Relaxed surfaces of AsCu3S2Se2 (Pmn21)

Miller indices refer to the conventional cell with roughly a = 7.6 Å, b = 6.6 Å, c = 6.3 Å. A slab's termination, or an adsorbate's site, needn't be the most stable one. Unless it was free, the lattice is the bulk crystal's, which may come from another functional.

A (010) slab (4 As, 12 Cu, 8 S and 8 Se atoms), relaxed in r2SCAN:
32
Lattice="6.2671 0 0 0 7.6429 0 0 0 25.1154" pbc="T T F"
Se 3.945 1.892 7.019
Se 3.945 5.751 7.019
Cu 6.143 1.907 7.769
Cu 6.143 5.736 7.769
S 0.913 3.821 7.996
As 3.204 3.821 8.172
S 0.903 0 8.282
Cu 3.187 0 8.339
Cu 6.263 3.821 10.096
S 4.002 3.821 10.307
As 0.039 0 10.388
S 4.023 0 10.454
Cu 3.247 1.931 11.314
Cu 3.247 5.712 11.314
Se 0.854 1.976 11.477
Se 0.854 5.667 11.477
Se 3.987 1.845 13.638
Se 3.987 5.798 13.638
Cu 0.113 1.89 13.801
Cu 0.113 5.753 13.801
S 0.89 3.821 14.661
As 3.173 3.821 14.728
S 0.869 0 14.809
Cu 3.13 0 15.02
Cu 0.054 3.821 16.777
S 4.036 3.821 16.834
As 0.071 0 16.943
S 4.046 0 17.119
Cu 3.009 1.915 17.346
Cu 3.009 5.728 17.346
Se 0.811 1.93 18.096
Se 0.811 5.713 18.096

A (110) slab (6 As, 18 Cu, 12 S and 12 Se atoms), relaxed in r2SCAN:
48
Lattice="6.2671 0 0 0 10.0731 0 0 0 28.1643" pbc="T T F"
S 0.787 9.419 7.088
Se 3.975 7.082 7.417
Cu 2.887 9.154 7.711
Cu 6.17 7.619 8.064
Se 0.793 2.907 8.151
S 4.002 0.777 8.563
As 0.041 0.729 8.652
Cu 2.979 2.682 8.884
S 0.911 6.327 9.503
As 3.187 6.475 9.556
Cu 0.258 4.223 10.072
Se 4.094 4.318 10.067
Cu 3.216 9.995 10.515
Se 0.846 10.039 10.799
Cu 6.253 7.77 10.999
S 3.991 7.91 11.118
S 0.883 3.561 12.122
Cu 3.138 3.655 12.203
Se 3.985 1.388 12.356
Cu 0.099 1.474 12.532
Cu 3.259 7.1 13.107
Se 0.857 7.198 13.218
As 0.045 4.992 13.668
S 4.041 5.072 13.726
S 0.908 0.576 14.438
As 3.178 0.656 14.497
Se 3.991 8.524 14.947
Cu 0.126 8.622 15.057
Cu 3.233 4.174 15.632
Se 0.852 4.26 15.809
Cu 0.004 1.993 15.961
S 4.016 2.088 16.042
S 0.858 7.811 17.046
Cu 3.119 7.951 17.165
Se 3.98 5.683 17.365
Cu 0.082 5.727 17.649
Se 0.96 1.33 18.097
Cu 3.392 1.426 18.093
As 0.054 9.247 18.608
S 4.045 9.394 18.662
Cu 6.112 2.967 19.28
As 3.175 4.919 19.512
S 0.868 4.871 19.601
Se 3.926 2.741 20.013
Cu 3.036 8.102 20.1
Cu 6.021 6.568 20.453
Se 0.841 8.639 20.747
S 3.921 6.302 21.076

A (120) slab (8 As, 24 Cu, 16 S and 16 Se atoms), relaxed in r2SCAN:
64
Lattice="6.2671 0 0 0 16.6346 0 0 0 27.2691" pbc="T T F"
Se 3.964 4.266 7.031
S 0.802 6.642 7.41
Cu 6.151 4.647 7.785
Cu 2.893 6.156 7.951
Se 3.949 0.754 8.584
S 0.899 2.919 8.664
As 3.194 2.97 8.854
S 4.012 7.545 9.249
Cu 6.138 1.097 9.293
As 0.053 7.474 9.32
Se 0.811 9.701 9.512
Cu 3.007 9.275 10.131
Se 3.972 13.997 10.062
Cu 6.252 3.801 10.578
S 0.899 16.21 10.555
Cu 3.178 16.234 10.57
S 3.99 3.91 10.778
Cu 3.228 6.089 10.818
Cu 6.167 14.235 10.817
Se 0.85 6.04 11.098
Cu 0.258 10.417 11.73
Se 4.099 10.513 11.75
S 0.948 12.59 11.792
As 3.214 12.752 11.906
As 0.04 0.448 12.469
S 4.031 0.482 12.477
Cu 3.253 2.599 12.475
Se 0.853 2.692 12.61
Se 3.994 7.002 12.988
Cu 0.111 7.001 13.193
S 0.907 9.114 13.435
Cu 3.168 9.225 13.603
Cu 0.034 13.509 13.666
S 4.041 13.62 13.834
Cu 3.245 15.733 14.076
Se 0.86 15.732 14.281
Se 3.986 3.408 14.659
Cu 0.119 3.501 14.794
S 0.897 5.618 14.792
As 3.174 5.652 14.801
As 0.081 9.983 15.363
S 4.082 10.145 15.477
Se 0.966 12.221 15.519
Cu 3.392 12.318 15.539
Se 3.984 0.06 16.171
Cu 0.094 0.01 16.452
S 0.857 2.189 16.491
Cu 3.034 8.499 16.452
Cu 3.119 2.299 16.691
Cu 0.044 6.501 16.7
S 4.033 6.524 16.714
Cu 6.141 13.46 17.138
Se 0.839 8.738 17.207
Se 3.945 13.034 17.757
As 3.186 15.26 17.949
Cu 3.005 5.002 17.976
S 0.879 15.189 18.02
As 0.061 3.129 18.415
S 4.033 3.181 18.606
Se 0.815 5.345 18.685
Cu 6.026 16.578 19.318
Cu 3.018 1.453 19.484
S 3.936 16.092 19.86
Se 0.83 1.834 20.238

A (100) slab (4 As, 12 Cu, 8 S and 8 Se atoms), relaxed in r2SCAN with the first 16 atoms held:
32
Lattice="6.2671 0 0 0 6.5614 0 0 0 27.5517" pbc="T T F"
As 0.018 1.067 10.891
S 4.008 1.156 10.891
S 0.836 5.521 10.891
Cu 3.097 5.639 10.891
Cu 3.22 2.036 12.813
Se 0.829 2.207 12.839
Se 3.962 4.354 12.766
Cu 0.086 4.525 12.792
Cu 6.231 0.922 14.713
S 3.969 1.04 14.713
S 0.874 5.406 14.713
As 3.152 5.495 14.713
Cu 3.22 2.036 16.613
Se 0.829 2.207 16.587
Cu 0.086 4.525 16.634
Se 3.962 4.354 16.66
As 3.193 5.469 6.936
S 0.94 5.459 7.041
S 3.905 1.032 7.107
Cu 6.01 0.653 7.602
Cu 0.078 4.585 8.927
Cu 3.235 2.101 8.974
Se 0.857 2.252 8.967
Se 3.956 4.401 9.016
S 3.989 1.098 18.522
S 0.837 5.501 18.547
As 0.048 1.073 18.555
Cu 3.113 5.533 18.69
Cu 3.24 2.788 19.71
Cu 5.963 4.116 19.902
Se 1.006 2.242 20.387
Se 3.916 4.713 20.738
